Relaxed structures from a DFT study of an adlayer of N(CH3)2 on Al-terminated γ-TiAl(110)

They can include metastable forms and reference structures, such as a clean host or a free molecule. Learned potentials proposed many of the starting structures, and made any amorphous part.

A slab (Al48C6H18N3Ti36), relaxed in rev-vdW-DF2 with the first 48 atoms held:
111
Lattice="12.1905 0 0 -4.0635 11.2331 0 0 0 27.5" pbc="T T F"
Al 0 1.404 6
Al 4.064 1.404 6
Al 8.127 1.404 6
Al 0 4.212 6
Al 4.064 4.212 6
Al 8.127 4.212 6
Al 0 7.021 6
Al 4.064 7.021 6
Al 8.127 7.021 6
Al 0 9.829 6
Al 4.064 9.829 6
Al 8.127 9.829 6
Ti 2.032 0 7.404
Ti 6.095 0 7.404
Ti 10.159 0 7.404
Ti 2.032 2.808 7.404
Ti 6.095 2.808 7.404
Ti 10.159 2.808 7.404
Ti -2.032 5.617 7.404
Ti 2.032 5.617 7.404
Ti 6.095 5.617 7.404
Ti -2.032 8.425 7.404
Ti 2.032 8.425 7.404
Ti 6.095 8.425 7.404
Al 0 1.404 8.808
Al 4.064 1.404 8.808
Al 8.127 1.404 8.808
Al 0 4.212 8.808
Al 4.064 4.212 8.808
Al 8.127 4.212 8.808
Al 0 7.021 8.808
Al 4.064 7.021 8.808
Al 8.127 7.021 8.808
Al 0 9.829 8.808
Al 4.064 9.829 8.808
Al 8.127 9.829 8.808
Ti 2.032 0 10.212
Ti 6.095 0 10.212
Ti 10.159 0 10.212
Ti 2.032 2.808 10.212
Ti 6.095 2.808 10.212
Ti 10.159 2.808 10.212
Ti -2.032 5.617 10.212
Ti 2.032 5.617 10.212
Ti 6.095 5.617 10.212
Ti -2.032 8.425 10.212
Ti 2.032 8.425 10.212
Ti 6.095 8.425 10.212
Al 0.018 1.416 11.612
Al 4.047 1.392 11.624
Al 0.017 4.224 11.623
Al 4.046 4.2 11.612
Al 0.018 7.045 11.635
Al 4.068 7.035 11.607
Al 8.104 6.99 11.627
Al -0.019 9.805 11.635
Al 8.123 9.815 11.607
Al 4.088 9.859 11.627
Al 8.127 1.41 11.66
Al 8.127 4.207 11.659
Ti 10.249 0.021 12.957
Ti 2.033 2.808 13.015
Ti -1.946 5.632 12.989
Ti 6.005 5.596 12.958
Ti -2.146 8.386 12.985
Ti 2.145 8.463 12.985
Ti 1.947 11.217 12.989
Ti 6.067 2.796 13.06
Ti 10.186 2.821 13.061
Ti 2.038 5.647 13.05
Ti 6.096 8.424 13.059
Ti -2.039 11.203 13.05
Al 0.021 1.413 14.342
Al 4.044 4.205 14.343
Al 4.037 1.39 14.362
Al 8.155 1.433 14.443
Al 0.027 4.226 14.362
Al 8.1 4.184 14.443
Al -0.004 7.032 14.443
Al 4.077 7.035 14.357
Al 0.005 9.819 14.443
Al 8.114 9.816 14.357
Al 8.104 6.988 14.462
Al 4.087 9.861 14.462
N 8.192 0.049 15.921
N 8.063 5.567 15.921
N 0 8.426 15.92
H 10.304 0.017 16.156
H 6.089 0.057 16.236
H 5.951 5.602 16.156
H 10.166 5.556 16.235
H -2.108 8.434 16.201
H 2.107 8.418 16.201
C 7.017 0.143 16.817
C 9.4 0.07 16.776
C 6.854 5.548 16.776
C 9.238 5.471 16.817
C 1.188 8.353 16.799
C -1.189 8.499 16.799
H 7.009 1.114 17.346
H 9.245 4.499 17.345
H 9.438 1 17.373
H 6.815 4.618 17.373
H 1.199 7.397 17.356
H -1.199 9.454 17.356
H 6.86 6.408 17.47
H -1.174 7.675 17.532
H 1.172 9.177 17.532
H 5.331 10.442 17.47
H 9.207 6.272 17.575
H 2.985 10.574 17.576

A slab (Al48C8H24N4Ti36), relaxed in rev-vdW-DF2 with the first 48 atoms held:
120
Lattice="12.1905 0 0 -4.0635 11.2331 0 0 0 27.5" pbc="T T F"
Al 0 1.404 6
Al 4.064 1.404 6
Al 8.127 1.404 6
Al 0 4.212 6
Al 4.064 4.212 6
Al 8.127 4.212 6
Al 0 7.021 6
Al 4.064 7.021 6
Al 8.127 7.021 6
Al 0 9.829 6
Al 4.064 9.829 6
Al 8.127 9.829 6
Ti 2.032 0 7.404
Ti 6.095 0 7.404
Ti 10.159 0 7.404
Ti 2.032 2.808 7.404
Ti 6.095 2.808 7.404
Ti 10.159 2.808 7.404
Ti -2.032 5.617 7.404
Ti 2.032 5.617 7.404
Ti 6.095 5.617 7.404
Ti -2.032 8.425 7.404
Ti 2.032 8.425 7.404
Ti 6.095 8.425 7.404
Al 0 1.404 8.808
Al 4.064 1.404 8.808
Al 8.127 1.404 8.808
Al 0 4.212 8.808
Al 4.064 4.212 8.808
Al 8.127 4.212 8.808
Al 0 7.021 8.808
Al 4.064 7.021 8.808
Al 8.127 7.021 8.808
Al 0 9.829 8.808
Al 4.064 9.829 8.808
Al 8.127 9.829 8.808
Ti 2.032 0 10.212
Ti 6.095 0 10.212
Ti 10.159 0 10.212
Ti 2.032 2.808 10.212
Ti 6.095 2.808 10.212
Ti 10.159 2.808 10.212
Ti -2.032 5.617 10.212
Ti 2.032 5.617 10.212
Ti 6.095 5.617 10.212
Ti -2.032 8.425 10.212
Ti 2.032 8.425 10.212
Ti 6.095 8.425 10.212
Al 0 1.404 11.619
Al 4.047 1.42 11.629
Al 8.143 1.389 11.629
Al -0.016 4.228 11.629
Al 4.08 4.197 11.629
Al 8.127 4.213 11.619
Al 0.016 7.005 11.629
Al 4.064 7.021 11.618
Al 8.111 7.037 11.629
Al 0 9.829 11.618
Al 4.047 9.845 11.629
Al 8.143 9.814 11.629
Ti 6.019 0.014 12.972
Ti 1.956 2.822 12.972
Ti 6.17 2.795 12.972
Ti 2.107 5.603 12.972
Ti 10.083 5.631 12.972
Ti -1.956 8.411 12.972
Ti 6.019 8.439 12.972
Ti 6.17 11.219 12.972
Ti 2.032 0 13.07
Ti 10.159 2.808 13.071
Ti 6.095 5.617 13.07
Ti 2.032 8.425 13.07
Al 0 1.404 14.366
Al 4.086 1.415 14.443
Al 8.101 1.394 14.443
Al 0.026 4.223 14.443
Al 4.04 4.202 14.443
Al 8.127 4.213 14.366
Al -0.025 7.011 14.442
Al 4.063 7.021 14.366
Al 8.151 7.031 14.443
Al 0 9.829 14.366
Al 4.088 9.839 14.442
Al 8.103 9.819 14.443
N 8.125 0 15.932
N 4.063 2.809 15.931
N 0.001 5.617 15.932
N 8.127 8.425 15.931
H 10.231 0.075 16.219
H 1.956 2.748 16.216
H 6.169 2.869 16.218
H 10.085 5.542 16.217
H 2.107 5.693 16.216
H 6.02 8.36 16.216
H -1.958 8.49 16.217
H 1.955 11.156 16.215
C 9.307 0.117 16.813
C 2.878 2.7 16.811
C 5.246 2.918 16.812
C -1.183 5.502 16.812
C 1.184 5.736 16.812
C 6.942 8.314 16.811
C -2.88 8.538 16.812
C 2.877 11.115 16.811
H 9.287 1.078 17.36
H 2.89 1.738 17.358
H 5.234 3.88 17.358
H -1.163 4.542 17.361
H 1.165 6.699 17.356
H 6.957 7.353 17.359
H -2.895 9.499 17.358
H 2.897 10.153 17.357
H 6.932 0.697 17.554
H 5.247 2.103 17.556
H 2.876 3.515 17.553
H 1.191 4.922 17.556
H -1.19 6.319 17.553
H 9.313 7.723 17.555
H 6.938 9.131 17.553
H 5.251 10.534 17.555

A slab (Al48C8H24N4Ti36), relaxed in rev-vdW-DF2 with the first 48 atoms held:
120
Lattice="12.1905 0 0 -4.0635 11.2331 0 0 0 27.5" pbc="T T F"
Al 0 1.404 6
Al 4.064 1.404 6
Al 8.127 1.404 6
Al 0 4.212 6
Al 4.064 4.212 6
Al 8.127 4.212 6
Al 0 7.021 6
Al 4.064 7.021 6
Al 8.127 7.021 6
Al 0 9.829 6
Al 4.064 9.829 6
Al 8.127 9.829 6
Ti 2.032 0 7.404
Ti 6.095 0 7.404
Ti 10.159 0 7.404
Ti 2.032 2.808 7.404
Ti 6.095 2.808 7.404
Ti 10.159 2.808 7.404
Ti -2.032 5.617 7.404
Ti 2.032 5.617 7.404
Ti 6.095 5.617 7.404
Ti -2.032 8.425 7.404
Ti 2.032 8.425 7.404
Ti 6.095 8.425 7.404
Al 0 1.404 8.808
Al 4.064 1.404 8.808
Al 8.127 1.404 8.808
Al 0 4.212 8.808
Al 4.064 4.212 8.808
Al 8.127 4.212 8.808
Al 0 7.021 8.808
Al 4.064 7.021 8.808
Al 8.127 7.021 8.808
Al 0 9.829 8.808
Al 4.064 9.829 8.808
Al 8.127 9.829 8.808
Ti 2.032 0 10.212
Ti 6.095 0 10.212
Ti 10.159 0 10.212
Ti 2.032 2.808 10.212
Ti 6.095 2.808 10.212
Ti 10.159 2.808 10.212
Ti -2.032 5.617 10.212
Ti 2.032 5.617 10.212
Ti 6.095 5.617 10.212
Ti -2.032 8.425 10.212
Ti 2.032 8.425 10.212
Ti 6.095 8.425 10.212
Al 0.011 1.407 11.646
Al 4.066 1.423 11.603
Al 8.108 1.386 11.629
Al -0.022 4.184 11.63
Al 4.086 4.242 11.63
Al 8.127 4.213 11.621
Al -0.003 7.002 11.603
Al 4.052 7.018 11.646
Al 8.147 7.04 11.629
Al 0 9.829 11.593
Al 4.051 9.829 11.642
Al 8.14 9.83 11.643
Ti 6.022 0.001 12.944
Ti -1.958 8.426 12.944
Ti 2.121 2.836 12.973
Ti 10.064 2.765 12.989
Ti 1.942 5.591 12.974
Ti 6.191 5.662 12.99
Ti 6.03 8.435 13.007
Ti 6.161 11.224 13.007
Ti 2.042 0.013 13.057
Ti 6.089 2.832 13.06
Ti 10.165 5.595 13.06
Ti 2.022 8.413 13.056
Al 4.072 1.425 14.341
Al -0.009 7.001 14.341
Al 0.001 9.83 14.316
Al 0.016 4.186 14.447
Al 4.049 4.241 14.447
Al 8.127 4.213 14.374
Al -0.02 1.398 14.461
Al 8.09 1.385 14.458
Al 4.082 7.029 14.46
Al 8.164 7.042 14.459
Al 4.029 9.829 14.467
Al 8.163 9.831 14.467
N 0.01 2.8 15.938
N 4.055 5.627 15.937
N 8.28 8.431 15.948
N 3.911 11.23 15.947
H -1.792 8.409 16.103
H 1.792 11.223 16.103
H 2.118 2.758 16.213
H 10.095 2.849 16.226
H 6.16 5.582 16.223
H 1.947 5.665 16.215
H 10.059 0 16.344
H 6.195 8.439 16.344
C 1.198 2.694 16.811
C 11.018 2.886 16.822
C 5.238 5.545 16.82
C 2.867 5.731 16.812
C -2.673 8.432 16.757
C 2.673 11.223 16.756
C 7.147 8.451 16.894
C 5.044 11.219 16.894
H 1.198 1.727 17.348
H 2.865 6.699 17.348
H 6.694 0.884 17.406
H -1.16 3.834 17.392
H 5.229 4.598 17.392
H -2.643 7.548 17.42
H -2.621 9.342 17.384
H 2.635 10.322 17.397
H 11.017 2.052 17.544
H 5.239 6.38 17.541
H 7.187 9.358 17.523
H 5.007 10.314 17.527
H 9.061 0.865 17.561
H 1.196 3.502 17.563
H 2.873 4.924 17.564
H 7.191 7.575 17.565

A slab (Al48C8H24N4Ti36), relaxed in rev-vdW-DF2 with the first 48 atoms held:
120
Lattice="12.1905 0 0 -4.0635 11.2331 0 0 0 27.5" pbc="T T F"
Al 0 1.404 6
Al 4.064 1.404 6
Al 8.127 1.404 6
Al 0 4.212 6
Al 4.064 4.212 6
Al 8.127 4.212 6
Al 0 7.021 6
Al 4.064 7.021 6
Al 8.127 7.021 6
Al 0 9.829 6
Al 4.064 9.829 6
Al 8.127 9.829 6
Ti 2.032 0 7.404
Ti 6.095 0 7.404
Ti 10.159 0 7.404
Ti 2.032 2.808 7.404
Ti 6.095 2.808 7.404
Ti 10.159 2.808 7.404
Ti -2.032 5.617 7.404
Ti 2.032 5.617 7.404
Ti 6.095 5.617 7.404
Ti -2.032 8.425 7.404
Ti 2.032 8.425 7.404
Ti 6.095 8.425 7.404
Al 0 1.404 8.808
Al 4.064 1.404 8.808
Al 8.127 1.404 8.808
Al 0 4.212 8.808
Al 4.064 4.212 8.808
Al 8.127 4.212 8.808
Al 0 7.021 8.808
Al 4.064 7.021 8.808
Al 8.127 7.021 8.808
Al 0 9.829 8.808
Al 4.064 9.829 8.808
Al 8.127 9.829 8.808
Ti 2.032 0 10.212
Ti 6.095 0 10.212
Ti 10.159 0 10.212
Ti 2.032 2.808 10.212
Ti 6.095 2.808 10.212
Ti 10.159 2.808 10.212
Ti -2.032 5.617 10.212
Ti 2.032 5.617 10.212
Ti 6.095 5.617 10.212
Ti -2.032 8.425 10.212
Ti 2.032 8.425 10.212
Ti 6.095 8.425 10.212
Al 0.019 1.413 11.596
Al 4.05 1.422 11.644
Al 8.125 1.397 11.647
Al -0.012 4.223 11.622
Al 8.147 4.186 11.624
Al 8.124 7.009 11.593
Al -0.01 7.051 11.623
Al -0.008 9.816 11.633
Al 4.076 9.83 11.642
Al 8.122 9.83 11.587
Al 4.054 4.226 11.664
Al 4.073 7 11.653
Ti 10.232 0.009 12.94
Ti -2.124 8.425 12.936
Ti 2.028 0.001 13.033
Ti 10.197 2.797 13.026
Ti -2.008 5.633 13.042
Ti 1.892 5.64 13.03
Ti 6.187 5.593 12.97
Ti 2.134 8.418 13.014
Ti 1.959 11.221 12.993
Ti 6.102 2.803 13.076
Ti 1.983 2.855 13.062
Ti 6.094 8.408 13.057
Al 0.012 1.376 14.3
Al 8.137 7.011 14.323
Al 8.118 9.831 14.314
Al 4.044 1.416 14.376
Al 8.167 1.419 14.434
Al 8.187 4.19 14.356
Al -0.049 7.072 14.448
Al -0.019 9.844 14.442
Al 4.034 4.205 14.464
Al 4.078 7.012 14.483
Al 4.08 9.846 14.486
Al 0.005 4.218 14.682
N 8.209 0.059 15.929
N 4.159 5.591 15.933
N -0.133 8.473 15.928
H 6.279 5.586 16.096
H -2.252 8.485 16.108
H 10.322 0.02 16.153
H 6.108 0.085 16.249
H 2.063 5.577 16.334
H 1.957 8.432 16.305
N -0.203 4.065 16.517
H -1.815 5.412 16.616
C 5.396 5.571 16.746
C -1.363 8.535 16.75
C 9.422 0.082 16.777
C 7.037 0.153 16.83
H 1.343 2.655 16.765
C 3.017 5.557 16.876
C 1.011 8.449 16.865
C 0.512 3.107 17.33
C -1.271 4.698 17.254
H -1.398 9.48 17.323
H 9.466 1.017 17.366
H 7.041 1.118 17.371
H 5.433 4.66 17.37
H 5.432 6.453 17.413
H 3.054 4.636 17.485
H 0.957 7.555 17.51
H -1.392 7.694 17.463
H 0.993 9.341 17.516
H 5.354 10.461 17.479
H 10.176 3.957 17.628
H 3.064 6.42 17.564
H 2.998 10.574 17.576
H -0.147 2.282 17.684
H -0.89 5.242 18.146
H 0.936 3.582 18.24

A slab (Al48C8H24N4Ti36), relaxed in rev-vdW-DF2 with the first 48 atoms held:
120
Lattice="12.1905 0 0 -4.0635 11.2331 0 0 0 27.5" pbc="T T F"
Al 0 1.404 6
Al 4.064 1.404 6
Al 8.127 1.404 6
Al 0 4.212 6
Al 4.064 4.212 6
Al 8.127 4.212 6
Al 0 7.021 6
Al 4.064 7.021 6
Al 8.127 7.021 6
Al 0 9.829 6
Al 4.064 9.829 6
Al 8.127 9.829 6
Ti 2.032 0 7.404
Ti 6.095 0 7.404
Ti 10.159 0 7.404
Ti 2.032 2.808 7.404
Ti 6.095 2.808 7.404
Ti 10.159 2.808 7.404
Ti -2.032 5.617 7.404
Ti 2.032 5.617 7.404
Ti 6.095 5.617 7.404
Ti -2.032 8.425 7.404
Ti 2.032 8.425 7.404
Ti 6.095 8.425 7.404
Al 0 1.404 8.808
Al 4.064 1.404 8.808
Al 8.127 1.404 8.808
Al 0 4.212 8.808
Al 4.064 4.212 8.808
Al 8.127 4.212 8.808
Al 0 7.021 8.808
Al 4.064 7.021 8.808
Al 8.127 7.021 8.808
Al 0 9.829 8.808
Al 4.064 9.829 8.808
Al 8.127 9.829 8.808
Ti 2.032 0 10.212
Ti 6.095 0 10.212
Ti 10.159 0 10.212
Ti 2.032 2.808 10.212
Ti 6.095 2.808 10.212
Ti 10.159 2.808 10.212
Ti -2.032 5.617 10.212
Ti 2.032 5.617 10.212
Ti 6.095 5.617 10.212
Ti -2.032 8.425 10.212
Ti 2.032 8.425 10.212
Ti 6.095 8.425 10.212
Al 4.084 1.406 11.627
Al 8.113 1.403 11.596
Al -0.022 4.182 11.622
Al 4.082 4.232 11.635
Al 8.131 4.236 11.605
Al 0 7.01 11.607
Al 4.044 6.988 11.625
Al 8.148 7.065 11.634
Al 0.026 9.842 11.615
Al 4.041 9.817 11.618
Al -0.005 1.387 11.663
Al 8.117 9.83 11.674
Ti 10.082 2.791 12.941
Ti 2.109 2.804 12.988
Ti 6.106 2.838 13.036
Ti 1.918 5.572 12.977
Ti 6.207 5.674 12.982
Ti 2.052 8.385 13.047
Ti 5.95 8.422 13.021
Ti -1.927 8.454 12.971
Ti 2.069 11.227 13.01
Ti 2.054 0 13.079
Ti -2.024 5.63 13.054
Ti 6.019 11.207 13.066
Al 8.119 1.439 14.306
Al 8.144 4.236 14.344
Al 0.071 9.839 14.342
Al -0.052 1.371 14.444
Al 4.107 1.405 14.359
Al 4.062 4.199 14.434
Al 0.006 7.008 14.352
Al 4.048 6.973 14.441
Al -0.017 4.173 14.46
Al 8.15 7.053 14.46
Al 8.098 9.855 14.465
Al 4.031 9.818 14.678
N -0.075 2.755 15.924
N 4.066 5.574 15.917
N 8.217 8.454 15.924
H -1.853 8.464 16.093
H 2.028 2.706 16.234
H 10.003 2.794 16.171
H 1.961 5.561 16.221
H 6.176 5.604 16.18
H 6.119 8.465 16.323
N 3.811 9.973 16.512
H 2.145 8.694 16.615
C -2.739 8.481 16.74
H 9.484 0.067 16.757
C 1.1 2.635 16.817
C 10.912 2.776 16.786
C 5.263 5.52 16.785
C 2.887 5.596 16.812
C 7.074 8.502 16.865
C 2.694 9.416 17.24
H 1.09 1.659 17.338
H 5.297 4.563 17.338
C 4.551 10.919 17.315
H 10.886 1.88 17.432
H -1.272 3.67 17.435
H 2.885 6.516 17.422
H -2.703 7.604 17.413
H -2.704 9.397 17.358
H 2.913 4.732 17.497
H 5.237 6.343 17.52
H 7.105 9.437 17.452
H 7.995 0.56 17.619
H 1.084 3.431 17.58
H 7.127 7.656 17.573
H 1.97 10.201 17.555
H 3.026 8.898 18.166
H 4.923 10.455 18.253

A slab (Al48C10H30N5Ti36), relaxed in rev-vdW-DF2 with the first 48 atoms held:
129
Lattice="12.1905 0 0 -4.0635 11.2331 0 0 0 27.5" pbc="T T F"
Al 0 1.404 6
Al 4.064 1.404 6
Al 8.127 1.404 6
Al 0 4.212 6
Al 4.064 4.212 6
Al 8.127 4.212 6
Al 0 7.021 6
Al 4.064 7.021 6
Al 8.127 7.021 6
Al 0 9.829 6
Al 4.064 9.829 6
Al 8.127 9.829 6
Ti 2.032 0 7.404
Ti 6.095 0 7.404
Ti 10.159 0 7.404
Ti 2.032 2.808 7.404
Ti 6.095 2.808 7.404
Ti 10.159 2.808 7.404
Ti -2.032 5.617 7.404
Ti 2.032 5.617 7.404
Ti 6.095 5.617 7.404
Ti -2.032 8.425 7.404
Ti 2.032 8.425 7.404
Ti 6.095 8.425 7.404
Al 0 1.404 8.808
Al 4.064 1.404 8.808
Al 8.127 1.404 8.808
Al 0 4.212 8.808
Al 4.064 4.212 8.808
Al 8.127 4.212 8.808
Al 0 7.021 8.808
Al 4.064 7.021 8.808
Al 8.127 7.021 8.808
Al 0 9.829 8.808
Al 4.064 9.829 8.808
Al 8.127 9.829 8.808
Ti 2.032 0 10.212
Ti 6.095 0 10.212
Ti 10.159 0 10.212
Ti 2.032 2.808 10.212
Ti 6.095 2.808 10.212
Ti 10.159 2.808 10.212
Ti -2.032 5.617 10.212
Ti 2.032 5.617 10.212
Ti 6.095 5.617 10.212
Ti -2.032 8.425 10.212
Ti 2.032 8.425 10.212
Ti 6.095 8.425 10.212
Al -0.02 1.37 11.636
Al 4.081 1.395 11.641
Al 8.125 1.425 11.595
Al 0 4.212 11.617
Al 4.044 4.189 11.624
Al 8.147 4.236 11.623
Al 4.065 7 11.595
Al 8.109 7.03 11.641
Al 0.02 7.055 11.636
Al 4.064 9.829 11.594
Al 0.025 9.819 11.654
Al 8.102 9.84 11.654
Ti 1.961 2.765 12.963
Ti 6.157 2.824 12.955
Ti 10.161 2.81 13.045
Ti 2.03 5.614 13.045
Ti 6.034 5.601 12.955
Ti -1.961 5.66 12.962
Ti -2.132 8.449 13.012
Ti 2.16 8.441 12.98
Ti -1.931 11.209 13.012
Ti 5.966 11.217 12.98
Ti 6.125 0.001 13.066
Ti 6.065 8.425 13.067
Al 8.117 1.457 14.317
Al 0 4.213 14.347
Al 4.074 6.968 14.317
Al 0.005 1.403 14.422
Al 4.084 4.196 14.423
Al 8.106 4.229 14.423
Al -0.005 7.022 14.421
Al 4.05 1.403 14.468
Al 8.141 7.022 14.468
Al 0.1 9.814 14.498
Al 8.027 9.844 14.498
Al 4.063 9.829 14.687
N 12.124 0.076 15.932
N 4.058 2.829 15.928
N 8.133 5.596 15.928
N 0.067 8.349 15.932
H 10.016 0.203 16.181
H 6.16 2.761 16.239
H 1.95 2.897 16.198
H -1.95 5.527 16.198
H 6.03 5.665 16.238
H 2.174 8.221 16.181
H -2.03 8.454 16.269
H -2.034 11.205 16.269
N 4.063 9.83 16.543
H 7.059 0.396 16.72
H 5.132 8.031 16.721
C 1.093 0.024 16.843
C 10.928 0.237 16.786
C 5.23 2.737 16.824
C 2.868 2.966 16.797
C 9.322 5.458 16.797
C 6.96 5.69 16.824
C 1.263 8.187 16.786
C -1.093 8.401 16.843
H 10.969 1.203 17.325
H 2.876 3.945 17.312
H 9.314 4.48 17.312
H 1.221 7.222 17.325
H 5.198 1.794 17.401
H 6.992 6.633 17.4
C 4.632 8.783 17.354
C 3.493 10.878 17.353
H 1.111 0.918 17.488
H 5.23 3.573 17.543
H 6.96 4.854 17.543
H -1.111 7.507 17.488
H 1.308 8.997 17.535
H -1.019 9.285 17.5
H -3.044 10.373 17.5
H 6.819 10.661 17.535
H 2.864 2.175 17.566
H 9.327 6.25 17.566
H 8.325 0.166 17.969
H 3.864 8.261 17.969
H 5.391 9.17 18.07
H 2.734 10.491 18.068

A slab (Al48C10H30N5Ti36), relaxed in rev-vdW-DF2 with the first 48 atoms held:
129
Lattice="12.1905 0 0 -4.0635 11.2331 0 0 0 27.5" pbc="T T F"
Al 0 1.404 6
Al 4.064 1.404 6
Al 8.127 1.404 6
Al 0 4.212 6
Al 4.064 4.212 6
Al 8.127 4.212 6
Al 0 7.021 6
Al 4.064 7.021 6
Al 8.127 7.021 6
Al 0 9.829 6
Al 4.064 9.829 6
Al 8.127 9.829 6
Ti 2.032 0 7.404
Ti 6.095 0 7.404
Ti 10.159 0 7.404
Ti 2.032 2.808 7.404
Ti 6.095 2.808 7.404
Ti 10.159 2.808 7.404
Ti -2.032 5.617 7.404
Ti 2.032 5.617 7.404
Ti 6.095 5.617 7.404
Ti -2.032 8.425 7.404
Ti 2.032 8.425 7.404
Ti 6.095 8.425 7.404
Al 0 1.404 8.808
Al 4.064 1.404 8.808
Al 8.127 1.404 8.808
Al 0 4.212 8.808
Al 4.064 4.212 8.808
Al 8.127 4.212 8.808
Al 0 7.021 8.808
Al 4.064 7.021 8.808
Al 8.127 7.021 8.808
Al 0 9.829 8.808
Al 4.064 9.829 8.808
Al 8.127 9.829 8.808
Ti 2.032 0 10.212
Ti 6.095 0 10.212
Ti 10.159 0 10.212
Ti 2.032 2.808 10.212
Ti 6.095 2.808 10.212
Ti 10.159 2.808 10.212
Ti -2.032 5.617 10.212
Ti 2.032 5.617 10.212
Ti 6.095 5.617 10.212
Ti -2.032 8.425 10.212
Ti 2.032 8.425 10.212
Ti 6.095 8.425 10.212
Al -0.011 1.392 11.64
Al 4.074 1.416 11.64
Al 8.127 1.404 11.581
Al -0.024 4.189 11.616
Al 8.14 4.244 11.601
Al 0 7.021 11.607
Al 4.026 6.982 11.644
Al 8.165 7.059 11.644
Al 4.05 9.797 11.601
Al 0.024 9.852 11.616
Al 4.07 4.234 11.655
Al 8.121 9.808 11.655
Ti 6.164 -0.001 12.919
Ti 10.09 2.809 12.919
Ti 2.073 2.821 12.999
Ti 6.129 2.842 13.032
Ti 1.861 5.585 13.031
Ti 6.219 5.662 12.989
Ti 5.972 8.379 12.99
Ti -1.862 8.456 13.03
Ti -2.072 11.22 12.999
Ti 6.061 11.199 13.033
Ti -1.997 5.654 13.079
Ti 1.997 8.387 13.079
Al 8.127 1.404 14.29
Al 8.166 4.236 14.333
Al 4.024 9.806 14.333
Al -0.044 1.374 14.43
Al 4.106 1.434 14.43
Al 4.064 4.191 14.429
Al 8.128 9.851 14.429
Al -0.077 4.136 14.469
Al 4.004 6.977 14.477
Al 8.187 7.064 14.477
Al 0.078 9.905 14.469
Al 0.001 7.02 14.738
N 4.259 0.089 15.944
N -0.198 2.719 15.944
N 4.151 5.542 15.922
N 8.041 8.5 15.922
H 6.377 0.079 16.121
H 9.875 2.737 16.122
H 6.269 5.628 16.1
H 5.923 8.418 16.104
H 2.174 0.087 16.321
H 1.887 2.719 16.322
H 2.06 5.531 16.338
H -2.058 8.507 16.336
N 0.002 7.018 16.597
C 5.386 5.451 16.729
C 6.807 8.594 16.731
C 5.49 0.22 16.752
C 10.761 2.589 16.752
H -1.39 5.455 16.787
H 1.393 8.58 16.791
C 3.119 0.132 16.881
C 0.942 2.676 16.881
C 3.019 5.473 16.87
C -3.016 8.565 16.87
H 5.548 1.225 17.211
H 10.699 1.582 17.205
H 5.481 4.445 17.182
H 6.715 9.6 17.184
C -0.729 6.078 17.41
C 0.73 7.958 17.412
H 3.145 1.063 17.473
H 0.914 1.744 17.474
H 3.062 4.535 17.451
H 5.363 6.194 17.544
H 6.83 7.851 17.547
H -3.057 9.503 17.452
H 10.751 3.334 17.566
H 0.899 3.524 17.585
H 3.079 6.313 17.584
H 9.114 7.725 17.582
H -0.901 10.517 17.585
H 1.442 10.704 17.562
H -0.05 5.409 17.987
H 0.05 8.628 17.986
H -1.364 6.588 18.165
H 1.362 7.449 18.17
